Relaxed structures from a DFT study of an O vacancy holding one H in amorphous Ga-Zn oxide (Ga:Zn = 1:5)

They can include metastable forms and reference structures, such as a clean host or a free molecule. Learned potentials proposed many of the starting structures, and made any amorphous part.

A periodic cell (Ga12O78Zn60), relaxed in r2SCAN:
150
Lattice="12.4148 0 0 0 12.4148 0 0 0 12.4148" pbc="T T T"
O 12.297 0.772 0.09
Zn 11.019 8.287 0.254
Ga 0.399 11.411 0.274
Zn 9.049 6.023 0.74
Zn 10.625 1.432 0.942
O 1.618 4.772 0.958
O 9.243 7.929 1.023
O 4.582 5.266 1.22
Zn 7.55 9.454 1.236
Zn 5.402 0.27 1.31
O 10.919 5.108 1.294
O 0.112 7.895 1.311
O 3.543 0.568 1.439
O 5.934 8.236 1.388
O 9.727 12.177 1.554
Zn 6.754 3.339 1.667
O 7.559 5.178 1.663
Zn 0.45 6.129 1.75
O 6.33 11.035 1.84
O 6.817 1.446 1.947
Zn 5.99 6.399 2.019
O 0.658 11.194 2.103
Ga 3.021 5.011 2.161
Zn 0.45 9.291 2.528
Zn 7.859 12.129 2.512
Zn 2.725 11.718 2.591
O 11.334 2.148 2.665
Ga 11.165 4.023 2.822
Zn 5.279 9.701 2.835
Zn 9.366 8.233 2.938
O 2.399 6.542 2.956
Zn 0.211 0.621 3.059
O 8.519 10.105 3.089
Zn 10.296 11.06 3.208
O 3.49 10.15 3.314
O 3.599 3.704 3.353
O 0.208 4.886 3.521
Zn 8.213 4.911 3.533
O 10.96 9.235 3.491
O 1.952 0.697 3.781
O 6.695 3.665 3.78
O 5.266 6.085 3.913
Zn 6.648 1.684 3.981
O 9.79 3.944 4.024
O 8.446 6.824 3.955
O 8.314 0.7 4.219
Zn 10.097 1.53 4.217
Ga 3.094 2.049 4.165
O 0.974 8.663 4.34
O 11.322 12.255 4.328
Ga 5.081 4.239 4.446
Zn 0.869 6.655 4.368
Zn 3.55 6.848 4.489
O 6.164 9.009 4.506
O 4.819 1.592 4.609
Zn 6.659 7.155 4.815
Zn 2.554 9.669 4.878
Zn 7.872 9.899 4.918
Ga 11.699 8.855 5.133
Zn 0.907 4.142 5.19
O 11.502 7.05 5.422
O 2.201 2.822 5.603
Zn 9.521 6.963 5.573
O 2.147 5.786 5.677
Zn 0.083 11.727 5.835
Zn 10.349 3.918 5.944
O 3.556 8.232 5.867
O 9.999 2.048 6.143
Zn 5.082 9.379 6.071
O 4.77 4.217 6.232
O 8.931 8.697 6.235
Zn 8.402 0.674 6.299
O 1.721 10.608 6.402
O 7.914 11.123 6.415
Zn 4.983 1.077 6.456
O 11.536 10.028 6.529
O 5.012 11.334 6.519
O 6.842 6.551 6.644
O 12.128 4.222 6.696
O 9.676 5.503 6.823
Zn 2.95 4.328 6.92
O 6.785 1.454 7.018
O 0.212 0.713 7.108
Zn 2.536 7.113 7.134
Zn 1.742 1.808 7.236
Zn 11.808 6.12 7.155
Zn 9.688 10.336 7.235
Zn 3.186 11.37 7.331
Zn 5.405 5.553 7.502
O 3.396 0.878 7.562
Ga 10.987 1.327 7.568
Zn 8.076 5.258 7.604
Zn 7.643 8.098 7.595
Ga 6.507 11.153 7.607
Zn 0.706 9.498 7.678
O 0.781 7.502 7.842
O 6.086 9.257 7.816
O 9.788 12.363 7.752
O 3.725 6.064 8.24
O 1.93 3.469 8.385
Zn 6.711 2.602 8.527
O 6.761 4.624 8.74
Zn 12.413 3.904 8.777
O 11.167 2.391 9.059
O 11.618 5.754 9.132
O 9.581 9.959 9.239
O 3.652 10.895 9.223
O 8.297 7.299 9.297
O 6.943 11.688 9.292
Zn 4.012 0.409 9.432
Zn 4.938 9.378 9.392
Zn 8.851 11.898 9.376
O 5.031 2.108 9.508
Zn 3.304 2.963 9.644
O 0.644 9.362 9.629
Ga 0.304 7.289 9.722
Zn 9.971 6.417 9.943
O 7.899 2.227 10.121
Zn 3.542 6.607 10.056
Zn 7.136 6.001 10.193
Zn 11.23 9.743 10.19
Zn 8.208 9.06 10.297
Zn 9.858 1.887 10.354
Zn 2.371 9.884 10.477
O 2.523 1.341 10.59
O 1.629 6.461 10.694
O 3.726 8.451 10.669
O 11.16 7.778 10.769
O 6.332 9.194 10.769
O 9.864 0.05 10.888
Zn 6.192 1.684 11.032
O 0.343 3.692 11.05
O 3.417 4.367 11.022
O 5.481 6.272 11.096
Zn 0.782 1.764 11.169
Zn 6.502 11.091 11.186
O 8.832 5.433 11.261
Zn 8.164 3.632 11.454
Ga 1.71 4.848 11.548
O 5.333 0.088 11.674
Ga 4.971 4.708 11.945
O 1.98 11.091 11.885
Zn 3.193 0.218 12.039
Zn 5.228 8.11 11.981
O 8.263 10.32 12.019
O 6.264 3.408 12.126
Zn 11.231 4.089 12.115
O 9.858 2.77 12.174
O 11.324 10.333 12.165
Ga 9.735 11.357 12.301

A periodic cell (Ga12HO77Zn60, charge +1), relaxed in r2SCAN:
150
Lattice="12.4148 0 0 0 12.4148 0 0 0 12.4148" pbc="T T T"
Ga 0.451 11.328 0.087
Zn 10.989 8.271 0.259
Zn 9.039 6.023 0.779
H 3.928 10.996 0.766
Zn 10.673 1.395 0.868
O 3.623 11.902 0.929
O 1.621 4.773 0.976
Zn 5.514 0.248 1.081
O 9.227 7.93 1.06
O 4.608 5.242 1.234
O 10.907 5.111 1.313
O 0.094 7.88 1.302
Zn 7.56 9.435 1.256
O 5.925 8.247 1.434
O 9.706 12.183 1.557
Zn 6.704 3.36 1.689
O 7.559 5.169 1.712
Zn 0.443 6.12 1.75
O 6.335 11.029 1.833
O 6.655 1.466 1.998
Zn 6 6.401 2.03
O 0.688 11.158 1.966
Ga 3.032 5.024 2.164
Zn 0.414 9.284 2.511
O 11.319 2.142 2.608
Zn 7.833 12.138 2.552
Zn 2.618 11.608 2.653
Ga 11.158 4.008 2.823
Zn 5.317 9.724 2.903
Zn 0.229 0.66 2.954
O 2.391 6.541 2.972
Zn 9.368 8.242 2.969
O 8.518 10.122 3.118
O 2.091 0.954 3.16
Zn 10.303 11.088 3.194
O 3.643 3.749 3.382
O 3.515 10.151 3.397
O 0.194 4.865 3.546
O 10.96 9.262 3.5
Zn 8.229 4.892 3.571
O 6.693 3.667 3.835
O 5.268 6.13 3.923
Zn 6.62 1.693 4.05
O 9.795 3.881 4.046
O 8.456 6.818 3.975
Ga 3.12 2.095 4.135
O 8.324 0.726 4.218
Zn 10.11 1.549 4.214
O 0.969 8.657 4.328
O 11.419 12.274 4.274
Zn 0.855 6.631 4.372
Ga 5.104 4.314 4.476
Zn 3.53 6.843 4.504
O 4.771 1.468 4.599
O 6.159 9.034 4.564
Zn 6.675 7.179 4.819
Zn 2.542 9.628 4.935
Zn 7.878 9.915 4.94
Ga 11.702 8.842 5.132
Zn 0.867 4.104 5.217
O 11.49 7.042 5.43
O 2.128 2.715 5.558
Zn 9.508 6.971 5.606
O 2.116 5.746 5.7
Zn 0.051 11.68 5.843
O 3.529 8.19 5.901
Zn 10.329 3.895 5.974
Zn 5.041 9.341 6.121
O 10.061 2.011 6.197
Zn 8.412 0.691 6.329
O 4.737 4.246 6.25
O 8.898 8.697 6.268
O 1.731 10.596 6.448
O 7.9 11.143 6.431
Zn 4.987 1.025 6.459
O 11.529 10.009 6.534
O 6.805 6.567 6.645
O 4.956 11.296 6.589
O 12.109 4.196 6.745
O 9.65 5.484 6.828
O 6.787 1.567 6.912
Zn 2.927 4.291 6.904
O 0.269 0.65 7.113
Zn 11.772 6.109 7.165
Zn 2.491 7.075 7.164
Zn 9.677 10.311 7.249
Zn 1.785 1.765 7.269
Zn 5.35 5.608 7.53
Zn 3.141 11.384 7.453
O 3.447 0.876 7.632
Ga 11.059 1.263 7.604
Zn 8.039 5.291 7.612
Zn 7.593 8.099 7.619
Ga 6.489 11.089 7.61
Zn 0.696 9.482 7.706
O 9.817 12.339 7.769
O 0.738 7.49 7.869
O 6.019 9.234 7.888
O 3.711 6.145 8.314
Zn 6.691 2.69 8.438
O 1.946 3.449 8.373
O 6.707 4.686 8.746
Zn 0.031 3.925 8.794
O 11.583 5.726 9.139
O 11.422 2.173 9.217
O 9.542 9.946 9.245
O 6.921 11.732 9.246
O 8.271 7.295 9.3
O 3.573 10.966 9.398
Zn 8.838 11.878 9.363
Zn 4.189 0.436 9.495
O 5.062 2.175 9.501
Zn 4.859 9.439 9.482
Zn 3.286 2.921 9.672
Ga 0.287 7.242 9.745
O 0.628 9.36 9.659
O 7.977 2.371 10.002
Zn 9.941 6.4 9.959
Zn 3.518 6.728 10.11
Zn 7.081 6.03 10.215
Zn 11.187 9.692 10.178
Zn 9.849 1.886 10.341
Zn 8.188 9.015 10.325
O 2.375 1.298 10.523
O 1.634 6.441 10.712
Zn 2.216 9.955 10.65
Zn 0.476 1.719 10.758
O 11.148 7.747 10.774
O 3.634 8.567 10.826
O 6.298 9.205 10.788
O 9.697 0.078 10.939
Zn 6.327 1.777 10.95
O 0.329 3.73 11.02
O 3.413 4.269 11.081
O 5.408 6.316 11.107
Zn 6.607 11.102 11.146
O 8.779 5.501 11.291
Zn 8.21 3.679 11.46
O 5.524 0.174 11.557
Ga 1.725 4.812 11.562
Zn 2.613 12.261 11.671
Ga 4.968 4.711 11.937
Zn 5.212 8.141 12.037
O 8.276 10.26 12.024
O 9.887 2.785 12.148
O 6.311 3.452 12.115
Zn 11.271 4.097 12.145
O 11.286 10.302 12.136
O 12.281 0.699 12.324
Ga 9.721 11.338 12.316

A periodic cell (Ga12HO77Zn60, charge +1), relaxed in HSE06:
150
Lattice="12.4148 0 0 0 12.4148 0 0 0 12.4148" pbc="T T T"
Ga 0.446 11.328 0.093
Zn 11.004 8.264 0.258
Zn 9.034 6.021 0.767
H 3.928 11.012 0.774
Zn 10.672 1.392 0.87
O 3.628 11.913 0.942
O 1.634 4.773 0.974
Zn 5.525 0.248 1.095
O 9.242 7.92 1.055
O 4.609 5.237 1.238
O 10.913 5.098 1.308
O 0.108 7.87 1.297
Zn 7.549 9.454 1.262
O 5.923 8.255 1.434
O 9.709 12.177 1.55
Zn 6.689 3.37 1.691
O 7.56 5.174 1.711
Zn 0.442 6.107 1.749
O 6.34 11.038 1.858
O 6.663 1.475 2.002
Zn 5.996 6.407 2.027
O 0.691 11.15 1.964
Ga 3.035 5.026 2.164
Zn 0.425 9.27 2.507
O 11.318 2.148 2.608
Zn 2.61 11.613 2.646
Zn 7.844 12.149 2.554
Ga 11.157 4.008 2.82
Zn 5.309 9.733 2.917
Zn 0.233 0.673 2.958
O 2.393 6.532 2.977
Zn 9.37 8.242 2.958
O 8.527 10.118 3.122
O 2.092 0.96 3.171
Zn 10.314 11.081 3.185
O 3.649 3.751 3.378
O 3.509 10.167 3.41
O 0.184 4.873 3.542
O 10.967 9.257 3.493
Zn 8.234 4.894 3.563
O 6.691 3.678 3.834
O 5.27 6.135 3.924
Zn 6.621 1.707 4.042
O 9.8 3.888 4.041
O 8.46 6.819 3.978
Ga 3.126 2.1 4.132
O 8.324 0.728 4.223
Zn 10.114 1.54 4.223
O 0.966 8.654 4.327
O 11.425 12.274 4.267
Zn 0.857 6.633 4.379
Ga 5.106 4.323 4.469
Zn 3.533 6.843 4.506
O 4.771 1.469 4.592
O 6.16 9.036 4.572
Zn 6.682 7.181 4.818
Zn 2.534 9.624 4.941
Zn 7.878 9.913 4.943
Ga 11.702 8.841 5.121
Zn 0.864 4.109 5.21
O 11.49 7.05 5.433
O 2.129 2.726 5.545
Zn 9.511 6.969 5.608
O 2.113 5.747 5.7
O 3.527 8.195 5.899
Zn 0.043 11.682 5.853
Zn 10.327 3.896 5.971
Zn 5.051 9.329 6.133
O 10.061 2.014 6.201
O 4.734 4.256 6.237
Zn 8.409 0.689 6.333
O 8.895 8.692 6.269
Zn 4.991 1.004 6.444
O 7.905 11.137 6.439
O 11.526 10.004 6.519
O 1.726 10.594 6.455
O 6.794 6.573 6.647
O 4.965 11.288 6.601
O 12.107 4.199 6.737
O 9.645 5.48 6.827
O 6.783 1.558 6.918
Zn 2.924 4.28 6.881
O 0.26 0.665 7.104
Zn 11.774 6.107 7.164
Zn 2.497 7.069 7.163
Zn 9.679 10.303 7.249
Zn 1.783 1.77 7.253
Zn 3.145 11.376 7.449
Zn 5.346 5.595 7.534
O 3.438 0.869 7.608
Ga 11.054 1.268 7.605
Zn 8.022 5.3 7.588
Zn 7.591 8.097 7.62
Ga 6.498 11.082 7.615
Zn 0.683 9.474 7.7
O 9.822 12.341 7.766
O 0.743 7.486 7.872
O 6.022 9.237 7.897
O 3.719 6.162 8.318
O 1.949 3.449 8.363
Zn 6.687 2.674 8.45
O 6.712 4.677 8.738
Zn 0.027 3.922 8.786
O 11.583 5.726 9.138
O 11.414 2.174 9.215
O 9.546 9.934 9.245
O 6.938 11.717 9.246
O 8.264 7.296 9.306
O 3.564 10.968 9.4
Zn 8.855 11.861 9.359
Zn 4.14 0.453 9.471
O 5.046 2.174 9.498
Zn 4.859 9.454 9.494
Zn 3.278 2.94 9.68
Ga 0.286 7.236 9.74
O 0.622 9.356 9.651
O 7.968 2.359 10.011
Zn 9.939 6.408 9.957
Zn 3.514 6.722 10.118
Zn 7.084 6.015 10.208
Zn 11.19 9.687 10.187
Zn 9.841 1.874 10.346
Zn 8.178 9.02 10.326
O 2.381 1.3 10.521
Zn 2.212 9.942 10.642
O 1.625 6.437 10.712
Zn 0.481 1.721 10.767
O 11.155 7.743 10.771
O 3.633 8.562 10.825
O 6.293 9.22 10.798
O 9.714 0.064 10.935
Zn 6.298 1.786 10.954
O 0.335 3.729 11.028
O 3.413 4.285 11.087
O 5.416 6.312 11.115
Zn 6.612 11.117 11.142
O 8.783 5.485 11.282
Zn 8.206 3.665 11.46
O 5.53 0.177 11.58
Ga 1.723 4.815 11.565
Zn 2.622 12.283 11.693
Ga 4.967 4.717 11.943
Zn 5.213 8.143 12.032
O 8.276 10.265 12.029
O 9.886 2.776 12.146
O 6.304 3.459 12.117
Zn 11.264 4.087 12.139
O 11.287 10.302 12.139
O 12.289 0.699 12.332
Ga 9.722 11.333 12.313

A periodic cell (Ga12HO77Zn60, charge +1), relaxed in r2SCAN:
150
Lattice="12.4148 0 0 0 12.4148 0 0 0 12.4148" pbc="T T T"
Ga 0.634 11.249 0.015
Zn 11.082 8.292 0.223
Zn 10.793 1.322 0.844
Zn 9.081 5.99 0.764
O 1.627 4.689 1.03
O 9.311 7.894 0.975
O 4.609 5.237 1.25
Zn 5.412 0.25 1.251
O 10.94 5.06 1.305
O 0.167 7.834 1.269
Zn 7.55 9.464 1.252
O 3.526 0.518 1.389
O 5.963 8.218 1.434
O 9.748 12.155 1.537
Zn 6.787 3.328 1.679
O 7.592 5.156 1.699
Zn 0.465 6.079 1.771
O 6.335 11.041 1.846
O 0.769 11.145 1.921
O 6.779 1.443 1.974
Zn 6.013 6.371 2.052
Ga 3.053 4.967 2.199
Zn 0.489 9.271 2.454
Zn 7.872 12.155 2.49
O 11.409 2.095 2.582
Zn 2.726 11.661 2.571
Ga 11.193 3.951 2.809
Zn 0.262 0.539 2.915
Zn 9.371 8.194 2.893
Zn 5.314 9.683 2.861
O 2.413 6.473 3.025
O 8.519 10.061 3.086
Zn 10.297 11.019 3.166
O 3.511 10.108 3.279
O 3.626 3.667 3.393
O 10.981 9.193 3.425
O 0.16 4.882 3.586
Zn 8.255 4.864 3.563
O 1.97 0.654 3.753
O 6.723 3.646 3.832
O 5.274 6.064 3.941
Zn 6.665 1.668 4.021
O 9.805 3.801 4.005
O 8.473 6.792 3.955
O 8.349 0.676 4.219
Zn 10.145 1.475 4.177
Ga 3.098 2.011 4.188
O 11.387 12.219 4.235
O 0.982 8.642 4.292
Zn 0.877 6.641 4.394
Ga 5.106 4.216 4.483
O 6.157 8.994 4.548
O 4.824 1.57 4.646
Zn 3.557 6.801 4.556
Zn 6.677 7.137 4.82
Zn 2.579 9.634 4.846
Zn 7.864 9.899 4.918
Ga 11.715 8.864 5.076
Zn 0.86 4.115 5.234
O 11.531 7.081 5.537
O 2.166 2.789 5.604
Zn 9.521 6.985 5.577
Zn 0.161 11.737 5.722
O 2.057 5.802 5.803
Zn 10.311 3.822 5.933
O 3.526 8.203 5.898
Zn 5.062 9.332 6.115
O 10.103 1.943 6.173
Zn 8.425 0.654 6.31
O 4.742 4.273 6.263
O 8.897 8.683 6.255
O 1.768 10.622 6.332
O 11.521 10.062 6.435
O 7.889 11.114 6.431
Zn 5.02 1.028 6.483
O 4.982 11.292 6.576
O 6.814 6.563 6.665
O 12.079 4.141 6.754
O 9.627 5.439 6.756
Zn 2.928 4.31 6.9
O 6.824 1.531 6.955
O 0.298 0.569 7.175
Zn 1.785 1.755 7.235
Zn 11.645 6.026 7.153
Zn 2.505 7.147 7.226
Zn 9.688 10.307 7.217
Zn 3.157 11.369 7.397
O 3.445 0.867 7.612
Ga 11.067 1.195 7.596
Zn 8.031 5.263 7.589
Zn 5.358 5.605 7.558
Zn 7.613 8.101 7.628
Zn 0.672 9.588 7.605
Ga 6.492 11.084 7.632
O 9.797 12.312 7.788
O 6.026 9.223 7.896
O 0.91 7.758 8.188
O 1.953 3.444 8.373
O 3.724 6.16 8.352
Zn 6.721 2.634 8.493
Zn 0.037 3.833 8.776
O 6.737 4.648 8.763
O 11.575 5.673 9.093
H 0.361 11.417 9.138
O 11.435 2.111 9.214
O 9.469 9.897 9.207
O 8.265 7.291 9.332
O 0.398 10.469 9.337
O 3.571 10.931 9.347
O 6.884 11.711 9.295
Zn 8.796 11.843 9.377
Zn 4.121 0.394 9.489
O 5.069 2.116 9.51
Zn 4.842 9.417 9.473
Zn 3.328 2.93 9.608
Ga 0.334 6.988 9.78
Zn 9.956 6.498 9.972
O 7.967 2.267 10.066
Zn 3.532 6.786 10.134
Zn 11.143 9.812 10.142
Zn 7.095 5.993 10.232
Zn 9.855 1.802 10.35
Zn 8.12 9.049 10.33
O 2.394 1.283 10.479
O 11.325 7.846 10.649
Zn 0.473 1.652 10.726
O 1.695 6.307 10.767
O 6.255 9.221 10.821
O 3.599 8.609 10.857
Zn 2.398 10.266 10.866
O 9.868 12.378 10.862
Zn 6.272 1.738 11.019
O 0.344 3.678 11.015
O 5.399 6.296 11.112
O 3.45 4.079 11.188
Zn 6.497 11.12 11.218
O 8.856 5.458 11.263
Zn 8.253 3.637 11.448
O 5.368 0.172 11.647
Ga 1.777 4.676 11.622
Ga 4.988 4.691 11.964
O 8.252 10.304 12.026
Zn 3.034 0.734 12.097
O 9.926 2.701 12.145
O 6.353 3.449 12.115
Zn 11.285 4.034 12.146
Zn 5.173 8.153 12.067
O 11.331 10.263 12.131
O 12.408 0.625 12.306
Ga 9.769 11.296 12.307

A periodic cell (Ga12HO77Zn60, charge +1), relaxed in HSE06:
150
Lattice="12.4148 0 0 0 12.4148 0 0 0 12.4148" pbc="T T T"
Ga 0.619 11.258 0.021
Zn 11.108 8.285 0.221
Zn 10.776 1.319 0.849
Zn 9.086 5.981 0.75
O 1.646 4.689 1.027
O 9.345 7.871 0.97
Zn 5.424 0.262 1.287
O 10.956 5.044 1.3
O 4.617 5.231 1.253
O 0.192 7.828 1.263
Zn 7.525 9.498 1.277
O 3.54 0.522 1.4
O 5.956 8.232 1.438
O 9.745 12.145 1.536
Zn 6.772 3.344 1.68
O 7.595 5.163 1.696
Zn 0.472 6.07 1.768
O 0.766 11.142 1.919
O 6.336 11.059 1.893
O 6.794 1.462 1.982
Zn 6.014 6.382 2.046
Ga 3.061 4.967 2.199
Zn 0.511 9.259 2.453
Zn 7.883 12.175 2.499
O 11.404 2.097 2.582
Zn 2.719 11.671 2.567
Ga 11.196 3.948 2.807
Zn 0.263 0.546 2.921
Zn 9.38 8.191 2.876
Zn 5.299 9.694 2.882
O 2.416 6.462 3.03
O 8.529 10.049 3.09
Zn 10.31 11.005 3.154
O 3.494 10.114 3.284
O 3.641 3.672 3.391
O 10.99 9.185 3.423
O 0.156 4.884 3.583
Zn 8.262 4.87 3.554
O 1.972 0.678 3.737
O 6.721 3.664 3.835
O 5.278 6.08 3.939
Zn 6.669 1.691 4.02
O 9.812 3.812 3.998
O 8.476 6.795 3.957
O 8.346 0.681 4.227
Zn 10.149 1.461 4.187
Ga 3.111 2.017 4.177
O 11.389 12.214 4.23
O 0.978 8.631 4.294
Zn 0.877 6.635 4.403
Ga 5.11 4.241 4.476
O 4.823 1.546 4.627
Zn 3.557 6.806 4.554
O 6.159 8.998 4.559
Zn 6.687 7.144 4.82
Zn 2.567 9.628 4.851
Zn 7.867 9.895 4.922
Ga 11.714 8.856 5.071
Zn 0.859 4.114 5.228
O 11.527 7.084 5.544
O 2.172 2.795 5.586
Zn 9.521 6.983 5.578
Zn 0.143 11.733 5.736
O 2.052 5.802 5.808
Zn 10.306 3.815 5.923
O 3.526 8.208 5.895
Zn 5.072 9.316 6.13
O 10.098 1.94 6.177
O 4.741 4.286 6.249
Zn 8.419 0.651 6.317
O 8.895 8.678 6.26
O 1.759 10.62 6.335
O 11.517 10.05 6.426
O 7.893 11.107 6.442
Zn 5.026 1.002 6.457
O 4.99 11.28 6.586
O 12.074 4.128 6.743
O 9.619 5.429 6.749
O 6.806 6.571 6.667
Zn 2.927 4.3 6.879
O 6.818 1.53 6.95
Zn 11.627 6.002 7.145
O 0.286 0.585 7.165
Zn 1.785 1.757 7.213
Zn 2.511 7.144 7.227
Zn 9.689 10.302 7.222
Zn 3.16 11.36 7.385
O 3.438 0.858 7.579
Ga 11.061 1.202 7.6
Zn 8.013 5.266 7.563
Zn 5.354 5.597 7.562
Zn 7.615 8.098 7.635
Zn 0.661 9.592 7.61
Ga 6.498 11.073 7.638
O 9.798 12.316 7.792
O 6.031 9.221 7.906
O 0.93 7.772 8.201
O 1.959 3.441 8.362
O 3.737 6.185 8.358
Zn 6.715 2.621 8.497
Zn 0.039 3.823 8.768
O 6.74 4.643 8.755
O 11.58 5.673 9.087
H 0.315 11.428 9.118
O 11.429 2.113 9.213
O 9.46 9.892 9.214
O 8.262 7.296 9.343
O 0.365 10.487 9.325
O 3.569 10.931 9.341
O 6.884 11.707 9.294
Zn 4.082 0.406 9.445
Zn 8.8 11.832 9.373
O 5.057 2.111 9.504
Zn 4.839 9.424 9.482
Zn 3.32 2.94 9.621
Ga 0.335 6.986 9.769
Zn 9.957 6.5 9.974
O 7.963 2.261 10.065
Zn 3.523 6.778 10.146
Zn 11.137 9.806 10.147
Zn 7.099 5.983 10.224
Zn 8.107 9.051 10.345
Zn 9.856 1.792 10.356
O 2.415 1.285 10.492
O 11.332 7.84 10.641
Zn 0.5 1.653 10.753
O 1.682 6.305 10.769
O 6.243 9.241 10.831
O 3.597 8.604 10.859
Zn 2.403 10.254 10.869
O 9.834 12.376 10.878
Zn 6.255 1.748 11.012
O 0.358 3.672 11.024
O 5.411 6.298 11.122
O 3.455 4.11 11.18
Zn 6.491 11.138 11.211
O 8.861 5.443 11.253
Zn 8.252 3.624 11.443
Ga 1.78 4.681 11.625
O 5.368 0.186 11.678
Ga 4.993 4.7 11.966
O 8.24 10.304 12.043
Zn 3.126 0.705 12.08
O 9.924 2.699 12.142
O 6.349 3.456 12.113
Zn 11.287 4.019 12.142
Zn 5.172 8.159 12.067
O 11.321 10.264 12.131
O 12.386 0.622 12.307
Ga 9.759 11.286 12.31

A periodic cell (Ga12HO77Zn60, charge +1), relaxed in r2SCAN:
150
Lattice="12.4148 0 0 0 12.4148 0 0 0 12.4148" pbc="T T T"
Zn 10.997 8.267 0.148
Ga 12.233 11.522 0.704
Zn 10.902 1.567 0.798
Zn 9.03 6.046 0.752
O 1.621 4.725 0.955
O 9.212 7.961 1
Zn 5.259 0.205 1.058
O 3.371 0.444 1.224
O 4.595 5.202 1.202
Zn 7.51 9.432 1.237
O 10.875 5.125 1.307
O 0.001 7.815 1.312
O 5.936 8.187 1.397
O 10.447 12.093 1.416
O 7.565 5.124 1.648
Zn 6.692 3.272 1.682
Zn 0.45 6.075 1.724
O 6.168 10.986 1.79
O 6.61 1.359 1.97
Zn 6.002 6.338 1.986
O 0.853 10.96 2.035
Ga 3.027 4.995 2.143
Zn 0.488 9.138 2.535
O 11.344 2.202 2.627
Zn 2.69 11.679 2.56
Zn 7.494 12.043 2.726
Ga 11.133 4.068 2.825
Zn 5.207 9.623 2.818
O 2.383 6.527 2.931
Zn 9.41 8.26 2.89
O 8.515 10.265 3.036
Zn 10.294 11.135 3.253
Zn 0.217 0.958 3.401
O 3.629 3.703 3.352
O 3.469 10.156 3.355
Zn 8.207 4.903 3.511
O 10.934 9.284 3.516
O 0.191 4.862 3.557
O 2.005 0.751 3.685
O 6.675 3.666 3.771
O 5.256 6.117 3.882
O 8.464 6.837 3.892
Zn 6.564 1.71 4.019
O 9.756 3.873 4.026
O 8.254 0.723 4.196
Zn 9.983 1.627 4.19
Ga 3.13 2.081 4.205
Ga 5.083 4.302 4.442
Zn 0.853 6.621 4.372
O 0.966 8.634 4.375
O 11.322 12.331 4.363
Zn 3.524 6.866 4.461
O 6.191 9.032 4.474
O 4.789 1.51 4.683
Zn 6.671 7.173 4.758
Zn 2.534 9.676 4.917
Zn 7.907 9.893 4.893
Ga 11.673 8.827 5.138
Zn 0.882 4.132 5.252
O 11.488 7.021 5.41
Zn 9.508 6.944 5.529
O 2.195 2.813 5.611
O 2.143 5.772 5.669
O 3.565 8.224 5.852
Zn 0.087 11.672 5.868
Zn 10.343 3.919 5.957
Zn 5.082 9.387 6.035
O 9.967 2.056 6.172
O 4.775 4.228 6.22
O 8.969 8.709 6.183
Zn 8.388 0.692 6.329
O 7.939 11.137 6.375
Zn 4.958 1.062 6.549
O 11.555 10.011 6.534
O 1.757 10.608 6.467
O 5.003 11.317 6.547
O 6.862 6.547 6.574
O 12.102 4.172 6.754
O 9.662 5.505 6.794
Zn 2.968 4.346 6.934
O 0.255 0.769 6.98
O 6.774 1.468 7.039
Zn 2.526 7.11 7.117
Zn 11.786 6.092 7.156
Zn 9.698 10.332 7.237
Zn 1.814 1.796 7.26
Zn 3.209 11.392 7.431
Ga 11.032 1.3 7.515
Zn 5.41 5.598 7.46
Zn 7.675 8.076 7.531
Zn 8.07 5.258 7.589
Ga 6.536 11.138 7.574
O 3.43 0.865 7.723
Zn 0.719 9.445 7.664
O 9.819 12.359 7.726
O 0.767 7.478 7.825
O 6.129 9.235 7.763
O 3.738 6.087 8.217
O 1.949 3.476 8.367
Zn 6.644 2.655 8.518
O 6.733 4.657 8.707
Zn 0.058 3.901 8.899
O 11.603 5.747 9.108
O 11.419 2.114 9.166
O 8.312 7.273 9.225
O 7.02 11.631 9.25
O 9.671 9.996 9.252
O 3.739 10.84 9.301
Zn 5.085 9.309 9.379
Zn 8.914 11.912 9.365
O 5.02 2.133 9.586
Zn 3.236 2.863 9.648
Zn 4.079 0.346 9.749
Ga 0.304 7.254 9.729
O 0.772 9.277 9.652
H 12.242 11.717 9.731
Zn 9.985 6.446 9.926
O 7.961 2.342 10.059
Zn 3.579 6.53 10.059
Zn 11.432 10.059 10.101
Zn 0.34 0.807 10.171
Zn 7.15 6.001 10.169
Zn 8.316 9.037 10.227
Zn 2.509 9.649 10.187
Zn 9.861 1.947 10.316
O 2.271 1.204 10.44
O 1.681 6.479 10.691
O 11.164 7.838 10.683
O 3.851 8.394 10.668
O 6.459 9.109 10.756
O 9.756 0.138 10.963
Zn 6.317 1.686 10.995
O 0.275 3.853 10.962
O 3.397 4.273 11.041
O 5.485 6.201 11.082
Zn 6.563 11.045 11.126
O 8.838 5.478 11.26
O 5.43 0.079 11.508
Zn 8.194 3.675 11.494
Ga 1.694 4.831 11.528
Ga 4.971 4.628 11.921
Zn 5.331 8.035 11.97
O 9.926 2.808 12.139
O 6.308 3.373 12.136
Zn 11.248 4.205 12.067
O 11.279 10.284 12.101
O 8.216 10.362 12.086
Zn 2.276 0.951 12.291
Ga 9.685 11.345 12.275
O 0.216 0.734 12.356
